Relaxed structures from a DFT study of Sc on Re's site at the I2 stacking fault on (0001) in Re (P63/mmc)

They can include metastable forms and reference structures, such as a clean host or a free molecule. Learned potentials proposed many of the starting structures, and made any amorphous part.

A guest at one site (Re143Sc), relaxed in r2SCAN:
144
Lattice="8.2762 -4.7783 0 0 9.5565 0 -1.3794 -0.7964 26.7764" pbc="T T T"
Re 6.896 -3.983 2.209
Re 2.756 -1.593 2.211
Re 5.515 -1.595 2.231
Re 1.377 0.795 2.248
Re 4.135 0.795 2.21
Re 6.894 0.795 2.21
Re -0.002 3.183 2.211
Re 2.756 3.183 2.21
Re 5.516 3.184 2.234
Re 1.376 5.574 2.231
Re 4.135 5.573 2.21
Re -0.002 7.963 2.209
Re 4.135 -2.388 4.443
Re 6.9 -2.389 4.437
Re -0.004 -0.002 4.444
Re 2.764 -0.002 4.444
Re 5.517 0.004 4.44
Re 1.381 2.395 4.444
Re 4.137 2.389 4.438
Re 6.902 2.389 4.442
Re -0.001 4.775 4.443
Re 2.762 4.776 4.44
Re 5.52 4.783 4.442
Re 1.381 7.17 4.437
Re 1.378 0.795 6.649
Re 6.891 -3.981 6.701
Re 2.756 -1.599 6.701
Re 5.515 -1.596 6.652
Re 4.14 0.797 6.701
Re 6.893 0.795 6.66
Re -0.006 3.186 6.701
Re 2.76 3.187 6.701
Re 5.515 3.184 6.651
Re 1.375 5.574 6.652
Re 4.135 5.572 6.66
Re -0.002 7.958 6.701
Re -0.013 -0.007 8.835
Re 2.773 -0.007 8.834
Re 1.381 2.405 8.834
Re 4.177 -2.394 8.89
Re 6.932 -2.408 8.925
Re 5.545 -0.027 8.889
Re 4.105 2.37 8.921
Re 6.861 2.382 8.889
Re 0.015 4.814 8.89
Re 2.749 4.815 8.889
Re 5.493 4.751 8.889
Re 1.381 7.207 8.925
Re 6.796 -3.971 11.136
Re 2.795 -1.683 11.137
Re 4.237 0.808 11.134
Re 6.897 0.793 11.149
Re -0.06 3.262 11.137
Re 2.818 3.265 11.134
Re 4.136 5.576 11.149
Re -0.041 7.871 11.136
Re 5.515 -1.592 11.169
Sc 1.379 0.796 11.25
Re 5.517 3.185 11.17
Re 1.378 5.572 11.169
Re 4.061 -0.751 13.328
Re 1.38 3.892 13.328
Re 6.977 4.028 13.326
Re 5.469 -3.152 13.396
Re 6.845 -0.772 13.397
Re 5.568 1.626 13.396
Re 4.192 4.009 13.396
Re 0.004 6.312 13.396
Re 2.753 6.314 13.397
Re 1.38 -0.884 13.515
Re -0.075 1.637 13.515
Re 2.835 1.637 13.516
Re 4.131 -2.382 15.618
Re 6.889 -2.387 15.632
Re 5.505 -0.001 15.622
Re 4.142 2.392 15.629
Re 6.899 2.397 15.624
Re 0.003 4.769 15.618
Re 2.752 4.768 15.622
Re 5.525 4.776 15.624
Re 1.377 7.159 15.632
Re 0 0 15.652
Re 2.753 0.001 15.656
Re 1.377 2.383 15.656
Re 5.516 -3.187 17.859
Re 1.381 -0.799 17.869
Re 4.149 -0.8 17.88
Re 6.902 -0.79 17.858
Re -0.001 1.596 17.869
Re 2.766 1.597 17.87
Re 5.522 1.591 17.86
Re 1.382 3.993 17.88
Re 4.139 3.986 17.86
Re 6.892 3.979 17.879
Re -0.002 6.371 17.859
Re 2.767 6.373 17.858
Re 4.135 -2.391 20.084
Re 6.891 -2.387 20.081
Re 0 0 20.089
Re 2.757 0.001 20.075
Re 5.516 0.001 20.076
Re 1.379 2.387 20.075
Re 4.143 2.392 20.092
Re 6.898 2.388 20.076
Re -0.003 4.776 20.084
Re 2.759 4.776 20.076
Re 5.517 4.78 20.076
Re 1.378 7.162 20.081
Re 5.521 -3.184 22.318
Re 1.384 -0.796 22.319
Re 4.141 -0.793 22.313
Re 6.898 -0.796 22.319
Re 0.002 1.597 22.319
Re 2.761 1.594 22.319
Re 5.523 1.594 22.32
Re 1.384 3.983 22.313
Re 4.142 3.986 22.32
Re 6.899 3.983 22.314
Re 0.003 6.373 22.318
Re 2.76 6.372 22.319
Re 4.136 -2.39 24.527
Re 6.895 -2.391 24.542
Re -0.001 -0.001 24.526
Re 2.756 -0.001 24.546
Re 5.515 -0.002 24.541
Re 1.378 2.387 24.546
Re 4.137 2.389 24.525
Re 6.896 2.388 24.546
Re -0.002 4.777 24.527
Re 2.756 4.777 24.541
Re 5.516 4.778 24.546
Re 1.377 7.167 24.542
Re 2.763 -3.181 26.767
Re 5.517 -3.182 26.771
Re -1.374 -0.793 26.764
Re 1.38 -0.793 26.762
Re 4.141 -0.796 26.77
Re 0.003 1.591 26.762
Re 2.764 1.596 26.77
Re 5.518 1.595 26.768
Re -1.374 3.984 26.767
Re 1.381 3.985 26.77
Re 4.14 3.981 26.768
Re 0.003 6.369 26.771

A guest at one site (Re143Sc), relaxed in r2SCAN:
144
Lattice="8.2762 -4.7783 0 0 9.5565 0 -1.3794 -0.7964 26.7764" pbc="T T T"
Re 4.141 -2.389 0.006
Re 0.003 0.002 0.023
Re 4.139 2.39 0.007
Re 0.002 4.781 0.006
Re 6.887 -3.98 2.214
Re 2.753 -1.594 2.204
Re 5.517 -1.594 2.213
Re 1.384 0.799 2.212
Re 4.135 0.792 2.214
Re 6.891 0.796 2.214
Re -0.004 3.181 2.204
Re 2.753 3.185 2.214
Re 5.517 3.185 2.204
Re 1.378 5.575 2.213
Re 4.135 5.57 2.214
Re -0.004 7.954 2.214
Re 4.133 -2.384 4.427
Re 0 0 4.377
Re 5.519 0.001 4.441
Re 4.145 2.393 4.427
Re 0.002 4.771 4.427
Re 2.76 4.779 4.441
Re 6.899 -2.388 4.469
Re 2.759 -0.001 4.469
Re 1.378 2.39 4.469
Re 6.897 2.391 4.469
Re 5.519 4.777 4.469
Re 1.382 7.169 4.469
Re 6.889 -3.98 6.612
Re 1.384 0.799 6.611
Re -0.002 7.956 6.612
Re 2.739 -1.583 6.714
Re 5.492 -1.592 6.664
Re 4.15 0.813 6.663
Re 6.902 0.774 6.662
Re -0.002 3.164 6.714
Re 2.779 3.188 6.663
Re 5.531 3.194 6.711
Re 1.367 5.552 6.664
Re 4.122 5.591 6.662
Re 4.139 -2.386 8.918
Re 6.85 -2.339 8.894
Re 2.832 0.021 8.894
Re 5.523 0.002 8.907
Re 6.883 2.325 8.892
Re 1.434 2.442 8.894
Re 4.143 2.392 8.919
Re 0.003 4.778 8.918
Re 2.763 4.782 8.907
Re 5.455 4.799 8.892
Re 1.4 7.101 8.894
Sc 0.007 0.004 9.032
Re 2.685 -1.55 11.102
Re 0.001 3.1 11.102
Re 5.589 3.227 11.101
Re 5.473 -1.579 11.16
Re 6.905 0.749 11.16
Re 4.175 0.827 11.161
Re 2.804 3.202 11.161
Re 1.369 5.529 11.16
Re 4.101 5.605 11.16
Re 6.826 -3.941 11.285
Re 1.452 0.838 11.286
Re 0 7.882 11.285
Re 5.502 -3.178 13.397
Re 1.386 -0.799 13.435
Re 4.128 -0.795 13.37
Re 6.905 -0.807 13.364
Re 0.001 1.6 13.435
Re 2.775 1.602 13.393
Re 5.524 1.603 13.372
Re 1.375 3.973 13.37
Re 4.151 3.982 13.372
Re 6.892 3.979 13.425
Re -0.001 6.354 13.397
Re 2.754 6.384 13.364
Re 4.133 -2.39 15.644
Re 6.891 -2.385 15.641
Re 2.761 0.001 15.64
Re 5.516 -0.001 15.631
Re 1.381 2.391 15.64
Re 4.137 2.388 15.644
Re 6.894 2.385 15.639
Re -0.003 4.775 15.644
Re 2.757 4.778 15.631
Re 5.512 4.778 15.639
Re 1.38 7.16 15.641
Re -0.003 -0.002 15.652
Re 5.521 -3.186 17.845
Re 4.144 -0.796 17.846
Re 5.516 1.592 17.845
Re 1.382 3.987 17.846
Re 4.137 3.981 17.845
Re 0.002 6.374 17.845
Re 1.384 -0.796 17.851
Re 6.9 -0.792 17.859
Re 0.002 1.596 17.851
Re 2.759 1.593 17.862
Re 6.897 3.982 17.869
Re 2.764 6.371 17.859
Re 4.138 -2.389 20.083
Re 6.895 -2.392 20.084
Re 0.001 0 20.08
Re 2.757 -0.003 20.086
Re 5.513 0 20.086
Re 1.376 2.389 20.086
Re 4.14 2.39 20.082
Re 6.895 2.385 20.085
Re 0 4.778 20.083
Re 2.757 4.774 20.086
Re 5.513 4.779 20.085
Re 1.376 7.167 20.084
Re 5.521 -3.185 22.318
Re 1.382 -0.795 22.319
Re 4.141 -0.796 22.313
Re 6.9 -0.795 22.293
Re 0.002 1.594 22.319
Re 2.76 1.593 22.295
Re 5.519 1.594 22.318
Re 1.381 3.984 22.313
Re 4.14 3.982 22.318
Re 6.899 3.983 22.289
Re 0.002 6.374 22.318
Re 2.761 6.374 22.293
Re 4.133 -2.393 24.537
Re 6.894 -2.386 24.539
Re -0.006 -0.004 24.532
Re 2.756 0.001 24.535
Re 5.516 -0.003 24.536
Re 1.379 2.386 24.535
Re 4.13 2.385 24.542
Re 6.893 2.39 24.531
Re -0.006 4.776 24.537
Re 2.755 4.779 24.536
Re 5.517 4.775 24.531
Re 1.381 7.164 24.539
Re 5.52 -3.184 26.753
Re 1.382 -0.796 26.753
Re 4.141 -0.795 26.758
Re 0.002 1.595 26.753
Re 5.519 1.595 26.752
Re 1.382 3.983 26.758
Re 4.141 3.982 26.752
Re 0.003 6.373 26.753

A guest at one site (Re143Sc), relaxed in r2SCAN:
144
Lattice="8.2762 -4.7783 0 0 9.5565 0 -1.3794 -0.7964 26.7764" pbc="T T T"
Re 6.888 -3.981 2.228
Re 2.756 -1.6 2.228
Re 5.52 -1.597 2.212
Re 1.376 0.795 2.175
Re 4.141 0.797 2.229
Re 6.895 0.795 2.208
Re -0.008 3.187 2.228
Re 2.761 3.187 2.229
Re 5.509 3.181 2.213
Re 1.377 5.579 2.212
Re 4.136 5.573 2.208
Re -0.003 7.956 2.228
Re -0.027 -0.016 4.342
Re 2.786 -0.013 4.345
Re 1.382 2.419 4.345
Re 4.169 -2.396 4.439
Re 5.542 -0.021 4.44
Re 6.867 2.381 4.439
Re 0.009 4.808 4.439
Re 2.752 4.81 4.44
Re 5.495 4.757 4.439
Re 6.933 -2.41 4.497
Re 4.107 2.371 4.494
Re 1.379 7.209 4.497
Sc 1.37 0.791 6.647
Re 6.824 -4.004 6.692
Re 2.808 -1.641 6.694
Re 5.527 -1.601 6.695
Re 4.2 0.774 6.693
Re 6.894 0.793 6.69
Re 2.77 3.25 6.693
Re 5.503 3.177 6.695
Re -0.017 3.252 6.694
Re 1.377 5.587 6.695
Re 4.134 5.573 6.69
Re -0.056 7.911 6.692
Re 4.161 -2.389 8.923
Re 6.932 -2.408 8.886
Re 5.533 -0.015 8.923
Re 4.109 2.372 8.888
Re 6.878 2.388 8.924
Re 0.012 4.798 8.923
Re 2.753 4.8 8.923
Re 5.507 4.763 8.924
Re 1.381 7.207 8.886
Re -0.01 -0.006 9.002
Re 2.771 -0.004 9.002
Re 1.383 2.402 9.002
Re 6.893 -3.982 11.16
Re 2.76 -1.595 11.159
Re 5.527 -1.599 11.168
Re 1.38 0.797 11.226
Re 4.142 0.796 11.16
Re 6.897 0.797 11.175
Re -0.002 3.188 11.159
Re 2.76 3.189 11.16
Re 5.509 3.18 11.166
Re 1.379 5.586 11.168
Re 4.138 5.575 11.175
Re -0.002 7.961 11.16
Re 5.516 -3.185 13.394
Re 1.38 -0.801 13.395
Re 4.14 -0.797 13.384
Re 6.896 -0.793 13.391
Re -0.004 1.596 13.395
Re 2.765 1.597 13.397
Re 5.521 1.593 13.392
Re 1.38 3.984 13.384
Re 4.14 3.985 13.392
Re 6.896 3.982 13.383
Re 0 6.369 13.394
Re 2.761 6.369 13.391
Re 4.135 -2.39 15.635
Re 6.892 -2.388 15.638
Re -0.003 -0.002 15.637
Re 2.757 0 15.633
Re 5.515 -0.001 15.632
Re 1.378 2.388 15.633
Re 4.14 2.39 15.642
Re 6.896 2.388 15.633
Re -0.002 4.776 15.635
Re 2.757 4.777 15.632
Re 5.516 4.778 15.633
Re 1.378 7.163 15.638
Re 5.52 -3.184 17.845
Re 1.382 -0.795 17.849
Re 4.14 -0.794 17.849
Re 6.899 -0.795 17.848
Re 0.002 1.595 17.849
Re 2.761 1.594 17.848
Re 5.521 1.594 17.848
Re 1.382 3.983 17.849
Re 4.141 3.984 17.848
Re 0.002 6.372 17.845
Re 2.761 6.372 17.848
Re 6.899 3.983 17.852
Re 4.138 -2.391 20.077
Re 6.896 -2.391 20.085
Re -0.001 -0.001 20.076
Re 2.758 -0.001 20.086
Re 5.517 -0.001 20.082
Re 1.378 2.389 20.086
Re 4.138 2.389 20.077
Re 6.896 2.388 20.086
Re -0.002 4.779 20.077
Re 2.757 4.778 20.082
Re 5.516 4.778 20.086
Re 1.377 7.168 20.085
Re 5.518 -3.183 22.309
Re 1.382 -0.794 22.296
Re 4.142 -0.796 22.301
Re 6.901 -0.795 22.301
Re 0.003 1.594 22.296
Re 2.764 1.596 22.305
Re 5.519 1.594 22.302
Re 1.382 3.984 22.301
Re 4.14 3.983 22.302
Re 6.901 3.984 22.294
Re 0.002 6.371 22.309
Re 2.762 6.374 22.301
Re 4.133 -2.39 24.542
Re 6.894 -2.391 24.534
Re 2.756 0 24.532
Re 5.515 -0.002 24.533
Re 1.378 2.387 24.532
Re 4.138 2.389 24.543
Re 6.895 2.388 24.533
Re -0.003 4.774 24.542
Re 2.756 4.777 24.533
Re 5.515 4.777 24.533
Re 1.376 7.166 24.534
Re -0.003 -0.002 24.556
Re 5.521 -3.184 26.743
Re 2.76 1.594 26.745
Re 0.003 6.374 26.743
Re 2.762 -3.185 26.758
Re 1.387 -0.797 26.758
Re 4.142 -0.796 26.755
Re 0.003 1.6 26.758
Re 5.519 1.594 26.756
Re -1.377 3.985 26.758
Re 1.382 3.985 26.755
Re 4.14 3.982 26.756
Re 6.895 3.981 26.759

A guest at one site (Re143Sc), relaxed in r2SCAN:
144
Lattice="8.2762 -4.7783 0 0 9.5565 0 -1.3794 -0.7964 26.7764" pbc="T T T"
Re 6.936 -2.409 0.037
Re 4.112 2.374 0.026
Re 1.382 7.211 0.037
Re 6.823 -4.01 2.229
Re 2.809 -1.639 2.23
Re 5.526 -1.6 2.225
Sc 1.364 0.787 2.21
Re 4.195 0.77 2.229
Re 6.894 0.794 2.228
Re 2.764 3.248 2.229
Re 5.498 3.175 2.226
Re -0.015 3.252 2.23
Re 1.377 5.586 2.225
Re 4.134 5.574 2.228
Re -0.061 7.914 2.229
Re 6.93 -2.408 4.421
Re 4.111 2.374 4.428
Re 1.379 7.205 4.421
Re 4.166 -2.393 4.474
Re 5.537 -0.021 4.472
Re 6.869 2.383 4.474
Re 0.01 4.804 4.474
Re 2.75 4.806 4.472
Re 5.498 4.758 4.474
Re -0.02 -0.011 4.558
Re 2.777 -0.006 4.554
Re 1.383 2.408 4.554
Re 6.891 -3.983 6.686
Re 2.756 -1.598 6.685
Re 5.522 -1.598 6.707
Re 4.138 0.795 6.685
Re 6.895 0.795 6.709
Re -0.006 3.186 6.685
Re 2.758 3.187 6.685
Re 5.508 3.18 6.707
Re 1.377 5.581 6.707
Re 4.136 5.574 6.709
Re -0.004 7.959 6.686
Re 1.377 0.795 6.75
Re 4.142 -2.388 8.921
Re 6.902 -2.389 8.93
Re -0.005 -0.003 8.923
Re 2.766 -0.002 8.925
Re 5.52 0 8.921
Re 1.381 2.397 8.925
Re 4.138 2.389 8.93
Re 6.897 2.39 8.922
Re 0.003 4.781 8.921
Re 2.76 4.78 8.921
Re 5.519 4.778 8.922
Re 1.382 7.172 8.93
Re 1.379 0.796 11.146
Re 6.895 -3.983 11.168
Re 2.759 -1.593 11.169
Re 5.516 -1.592 11.157
Re 4.139 0.797 11.167
Re 6.897 0.795 11.166
Re 0 3.186 11.169
Re 2.759 3.186 11.167
Re 5.518 3.186 11.157
Re 1.38 5.573 11.157
Re 4.137 5.575 11.166
Re -0.002 7.963 11.168
Re 5.517 -3.184 13.378
Re 1.38 -0.794 13.382
Re 4.14 -0.796 13.382
Re 6.897 -0.798 13.382
Re 0.002 1.592 13.382
Re 2.76 1.593 13.382
Re 5.519 1.594 13.381
Re 1.381 3.983 13.382
Re 4.14 3.983 13.381
Re 6.896 3.981 13.383
Re 0.001 6.37 13.378
Re 2.757 6.371 13.382
Re 4.137 -2.39 15.626
Re 6.896 -2.391 15.628
Re -0.001 -0.001 15.626
Re 2.757 -0.001 15.631
Re 5.517 0 15.626
Re 1.377 2.389 15.631
Re 4.136 2.388 15.626
Re 6.896 2.388 15.63
Re -0.002 4.778 15.626
Re 2.758 4.778 15.626
Re 5.516 4.778 15.63
Re 1.377 7.168 15.628
Re 5.519 -3.183 17.847
Re 1.382 -0.794 17.834
Re 4.142 -0.795 17.839
Re 6.9 -0.795 17.837
Re 0.004 1.594 17.834
Re 2.763 1.595 17.844
Re 5.52 1.594 17.839
Re 1.382 3.984 17.839
Re 4.14 3.984 17.839
Re 6.9 3.984 17.832
Re 0.003 6.371 17.847
Re 2.761 6.373 17.837
Re 4.135 -2.389 20.077
Re 6.895 -2.39 20.073
Re -0.001 -0.001 20.092
Re 2.758 0.001 20.072
Re 5.517 -0.001 20.073
Re 1.38 2.388 20.072
Re 4.139 2.39 20.078
Re 6.896 2.389 20.072
Re -0.001 4.775 20.077
Re 2.758 4.779 20.073
Re 5.517 4.778 20.072
Re 1.378 7.167 20.073
Re 5.521 -3.183 22.28
Re 1.387 -0.796 22.296
Re 4.142 -0.796 22.295
Re 6.9 -0.794 22.299
Re 0.004 1.599 22.296
Re 2.762 1.595 22.285
Re 5.52 1.594 22.294
Re 1.382 3.985 22.295
Re 4.14 3.984 22.294
Re 6.896 3.981 22.299
Re 0.004 6.373 22.28
Re 2.763 6.373 22.299
Re 4.142 -2.393 24.53
Re 6.89 -2.389 24.542
Re -0.001 -0.001 24.49
Re 2.761 0.001 24.543
Re 5.516 -0.001 24.521
Re 1.381 2.391 24.543
Re 4.131 2.385 24.529
Re 6.895 2.383 24.542
Re -0.001 4.783 24.53
Re 2.757 4.778 24.521
Re 5.511 4.78 24.542
Re 1.375 7.161 24.542
Re 1.407 -0.804 26.666
Re 0.007 1.621 26.666
Re 6.872 3.967 26.66
Re 2.79 -3.191 26.752
Re 4.163 -0.817 26.755
Re 5.491 1.585 26.752
Re -1.369 4.011 26.752
Re 1.374 4.014 26.755
Re 4.118 3.963 26.752

A guest at one site (Re143Sc), relaxed in r2SCAN:
144
Lattice="8.2762 -4.7783 0 0 9.5565 0 -1.3794 -0.7964 26.7764" pbc="T T T"
Sc 0.018 0.01 0.01
Re 2.72 -1.574 2.182
Re 5.487 -1.588 2.245
Re 4.158 0.814 2.244
Re 6.902 0.765 2.242
Re -0.003 3.142 2.182
Re 2.784 3.194 2.244
Re 5.542 3.199 2.195
Re 1.369 5.546 2.245
Re 4.114 5.595 2.242
Re 6.869 -3.974 2.331
Re 1.404 0.811 2.338
Re -0.007 7.936 2.331
Re 4.133 -2.386 4.466
Re 6.899 -2.384 4.455
Re -0.001 0 4.503
Re 2.764 -0.002 4.456
Re 5.518 0 4.476
Re 1.38 2.395 4.456
Re 4.144 2.393 4.467
Re 6.894 2.386 4.455
Re 0 4.772 4.466
Re 2.759 4.779 4.476
Re 5.514 4.777 4.455
Re 1.385 7.167 4.455
Re 6.891 -3.982 6.701
Re 2.756 -1.596 6.719
Re 5.513 -1.595 6.7
Re 1.38 0.797 6.698
Re 4.136 0.795 6.703
Re 6.895 0.794 6.703
Re -0.004 3.185 6.719
Re 2.757 3.184 6.703
Re 5.513 3.183 6.714
Re 1.376 5.572 6.7
Re 4.135 5.574 6.703
Re -0.003 7.958 6.701
Re 4.141 -2.389 8.914
Re 6.899 -2.387 8.915
Re 0.001 0.001 8.899
Re 2.76 0 8.915
Re 5.519 0 8.916
Re 1.38 2.39 8.915
Re 4.138 2.389 8.913
Re 6.897 2.39 8.915
Re 0.002 4.781 8.914
Re 2.76 4.78 8.916
Re 5.518 4.778 8.915
Re 1.382 7.168 8.915
Re 6.897 -3.983 11.166
Re 2.759 -1.592 11.157
Re 5.518 -1.595 11.165
Re 1.379 0.796 11.169
Re 4.138 0.794 11.163
Re 6.896 0.797 11.164
Re 0 3.185 11.157
Re 2.756 3.186 11.163
Re 5.514 3.183 11.157
Re 1.377 5.576 11.165
Re 4.138 5.573 11.164
Re -0.001 7.964 11.166
Re 5.519 -3.188 13.383
Re 1.379 -0.796 13.382
Re 4.138 -0.797 13.379
Re 6.898 -0.797 13.374
Re 0.001 1.592 13.382
Re 2.759 1.593 13.376
Re 5.518 1.594 13.382
Re 1.379 3.983 13.379
Re 4.139 3.982 13.382
Re 6.896 3.981 13.37
Re -0.001 6.374 13.383
Re 2.759 6.372 13.374
Re 4.137 -2.391 15.621
Re 6.895 -2.388 15.625
Re -0.004 -0.002 15.615
Re 2.756 -0.001 15.621
Re 5.516 -0.001 15.621
Re 1.377 2.388 15.621
Re 4.133 2.386 15.624
Re 6.894 2.39 15.616
Re -0.002 4.778 15.621
Re 2.757 4.778 15.621
Re 5.517 4.776 15.616
Re 1.379 7.165 15.625
Re 5.522 -3.184 17.835
Re 1.382 -0.796 17.836
Re 4.141 -0.796 17.837
Re 6.899 -0.793 17.846
Re 0.002 1.595 17.836
Re 2.759 1.593 17.846
Re 5.518 1.595 17.835
Re 1.382 3.984 17.837
Re 4.14 3.982 17.835
Re 0.004 6.374 17.835
Re 2.763 6.371 17.846
Re 6.899 3.983 17.864
Re 4.136 -2.39 20.069
Re 6.894 -2.393 20.055
Re 0.005 0.003 20.069
Re 2.758 -0.001 20.066
Re 5.516 -0.002 20.066
Re 1.378 2.389 20.066
Re 4.138 2.389 20.058
Re 6.895 2.383 20.066
Re -0.002 4.777 20.069
Re 2.757 4.778 20.066
Re 5.511 4.78 20.066
Re 1.375 7.167 20.055
Re 6.899 3.983 22.248
Re 5.522 -3.18 22.313
Re 1.385 -0.797 22.312
Re 4.14 -0.795 22.291
Re 6.898 -0.801 22.291
Re 0.003 1.598 22.312
Re 2.767 1.598 22.291
Re 5.518 1.593 22.313
Re 1.381 3.983 22.291
Re 4.138 3.982 22.313
Re 0.007 6.372 22.313
Re 2.755 6.375 22.291
Re 0.021 0.012 24.437
Re 6.89 2.368 24.444
Re 5.496 4.783 24.444
Re 4.109 -2.386 24.521
Re 2.778 0.019 24.522
Re 5.525 -0.03 24.525
Re 1.406 2.396 24.522
Re -0.012 4.751 24.521
Re 2.737 4.8 24.525
Re 6.895 -2.429 24.579
Re 4.161 2.402 24.568
Re 1.344 7.186 24.579
Re 2.751 -3.179 26.773
Re 5.467 -3.139 26.767
Re 1.453 -0.768 26.768
Re 4.141 -0.796 26.769
Re 5.514 1.532 26.767
Re 0.062 1.643 26.768
Re 2.778 1.604 26.773
Re -1.378 3.972 26.773
Re 1.382 3.984 26.769
Re 4.084 4.009 26.767
Re 0.015 6.304 26.767
